Relaxed surfaces of La4Ni3O9 (Cmc21)

Miller indices refer to the conventional cell with roughly a = 28.2 Å, b = 5.6 Å, c = 5.5 Å. A slab's termination, or an adsorbate's site, needn't be the most stable one. Unless it was free, the lattice is the bulk crystal's, which may come from another functional.

A (100) slab (8 La, 6 Ni and 18 O atoms), relaxed in r2SCAN+U:
32
Lattice="5.4471 0 0 0 5.6231 0 0 0 27.976" pbc="T T F"
O 2.596 1.804 6.587
O 5.319 3.826 6.586
La 0.221 1.537 6.962
La 2.945 4.094 6.962
O 4.384 0.29 8.49
O 1.66 5.339 8.49
Ni 2.737 1.4 8.693
Ni 0.014 4.229 8.694
O 1.095 2.538 8.951
O 3.819 3.092 8.951
La 5.289 1.356 10.535
La 2.566 4.273 10.535
O 2.811 1.04 10.927
O 0.087 4.589 10.927
Ni 2.475 1.694 12.738
O 0.53 2.101 12.739
O 3.253 3.527 12.738
Ni 5.199 3.933 12.738
O 2.811 1.039 14.549
O 0.087 4.589 14.549
La 5.29 1.355 14.942
La 2.566 4.272 14.941
O 1.096 2.538 16.525
O 3.819 3.091 16.525
Ni 2.738 1.4 16.782
Ni 0.014 4.229 16.783
O 4.385 0.29 16.986
O 1.661 5.338 16.985
La 0.222 1.536 18.515
La 2.944 4.092 18.514
O 2.594 1.804 18.891
O 5.32 3.825 18.89

A (100) slab with H added as an adsorbate (1 H, 8 La, 6 Ni and 18 O atoms, net moment 0.9 μB), relaxed in r2SCAN+U with the first 10 atoms held:
33
Lattice="5.4471 0 0 0 5.6231 0 0 0 27.976" pbc="T T F"
O 2.596 1.804 6.587
O 5.319 3.826 6.586
La 0.221 1.537 6.962
La 2.945 4.094 6.962
O 4.384 0.29 8.49
O 1.66 5.339 8.49
Ni 2.737 1.4 8.693
Ni 0.014 4.229 8.694
O 1.095 2.538 8.951
O 3.819 3.092 8.951
La 5.292 1.357 10.542
La 2.564 4.281 10.527
O 2.805 1.035 10.891
O 0.085 4.586 10.928
Ni 2.603 1.702 12.701
Ni 5.197 3.946 12.722
O 0.51 2.105 12.765
O 3.234 3.61 12.784
O 2.785 1.022 14.57
O 0.054 4.598 14.591
La 5.265 1.348 14.826
La 2.514 4.255 14.882
O 1.053 2.546 16.541
Ni 2.674 1.398 16.581
O 3.746 3.09 16.59
Ni 5.41 4.249 16.748
O 4.269 0.288 17.016
O 1.582 5.412 17.008
La 0.076 1.596 18.453
La 2.938 4.284 18.488
O 5.25 3.865 18.832
O 2.719 1.702 19.152
H 2.709 1.647 20.125

A (100) slab with H added as an adsorbate (1 H, 8 La, 6 Ni and 18 O atoms, net moment 1 μB), relaxed in r2SCAN+U with the first 10 atoms held:
33
Lattice="5.4471 0 0 0 5.6231 0 0 0 27.976" pbc="T T F"
O 2.596 1.804 6.587
O 5.319 3.826 6.586
La 0.221 1.537 6.962
La 2.945 4.094 6.962
O 4.384 0.29 8.49
O 1.66 5.339 8.49
Ni 2.737 1.4 8.693
Ni 0.014 4.229 8.694
O 1.095 2.538 8.951
O 3.819 3.092 8.951
La 5.291 1.37 10.537
La 2.571 4.285 10.529
O 2.805 1.052 10.883
O 0.096 4.606 10.943
Ni 2.499 1.702 12.697
O 3.279 3.537 12.728
O 0.552 2.13 12.76
Ni 5.214 3.96 12.755
O 2.943 0.961 14.413
O 0.113 4.617 14.585
La 5.29 1.369 14.939
La 2.589 4.281 14.917
O 1.146 2.545 16.513
O 3.857 3.17 16.542
Ni 2.811 1.485 16.774
Ni 0.091 4.235 16.803
O 1.726 5.399 17.014
O 4.429 0.318 17.164
La 0.435 1.506 18.509
La 3.115 4.331 18.506
O 5.412 3.758 18.905
O 2.569 0.863 19.818
H 2.608 0.939 20.778

A (100) slab with H added as an adsorbate (1 H, 8 La, 6 Ni and 18 O atoms, net moment 1 μB), relaxed in r2SCAN+U with the first 10 atoms held:
33
Lattice="5.4471 0 0 0 5.6231 0 0 0 27.976" pbc="T T F"
O 2.596 1.804 6.587
O 5.319 3.826 6.586
La 0.221 1.537 6.962
La 2.945 4.094 6.962
O 4.384 0.29 8.49
O 1.66 5.339 8.49
Ni 2.737 1.4 8.693
Ni 0.014 4.229 8.694
O 1.095 2.538 8.951
O 3.819 3.092 8.951
La 5.289 1.359 10.538
La 2.567 4.275 10.532
O 2.801 1.041 10.883
O 0.089 4.591 10.948
Ni 2.482 1.667 12.704
O 3.26 3.502 12.723
O 0.534 2.09 12.773
Ni 5.199 3.924 12.756
O 2.908 0.913 14.423
O 0.086 4.561 14.591
La 5.265 1.319 14.949
La 2.559 4.229 14.912
O 1.125 2.472 16.538
O 3.832 3.065 16.486
Ni 2.774 1.4 16.791
Ni 0.042 4.145 16.806
O 1.667 5.328 17.017
O 4.367 0.215 17.169
La 0.384 1.375 18.523
La 3.043 4.19 18.489
O 5.323 3.628 18.899
O 2.334 0.534 19.923
H 2.292 0.48 20.883

A (100) slab (8 La, 6 Ni and 18 O atoms), relaxed in r2SCAN+U with the first 10 atoms held:
32
Lattice="5.4471 0 0 0 5.6231 0 0 0 27.976" pbc="T T F"
O 2.596 1.804 6.587
O 5.319 3.826 6.586
La 0.221 1.537 6.962
La 2.945 4.094 6.962
O 4.384 0.29 8.49
O 1.66 5.339 8.49
Ni 2.737 1.4 8.693
Ni 0.014 4.229 8.694
O 1.095 2.538 8.951
O 3.819 3.092 8.951
La 5.29 1.352 10.538
La 2.565 4.275 10.532
O 2.811 1.043 10.927
O 0.086 4.582 10.936
Ni 2.48 1.696 12.739
O 3.233 3.536 12.725
Ni 5.185 3.908 12.738
O 0.521 2.075 12.754
O 2.844 1.094 14.563
O 0.021 4.547 14.565
La 5.323 1.299 14.959
La 2.588 4.232 14.958
O 1.052 2.56 16.547
O 3.745 3.174 16.695
Ni 2.706 1.457 16.805
Ni 5.43 4.257 16.797
O 1.617 5.384 16.816
O 4.354 0.333 17.029
La 2.931 4.544 18.539
La 0.185 1.688 18.553
O 5.344 3.979 18.922
O 2.512 1.335 18.957
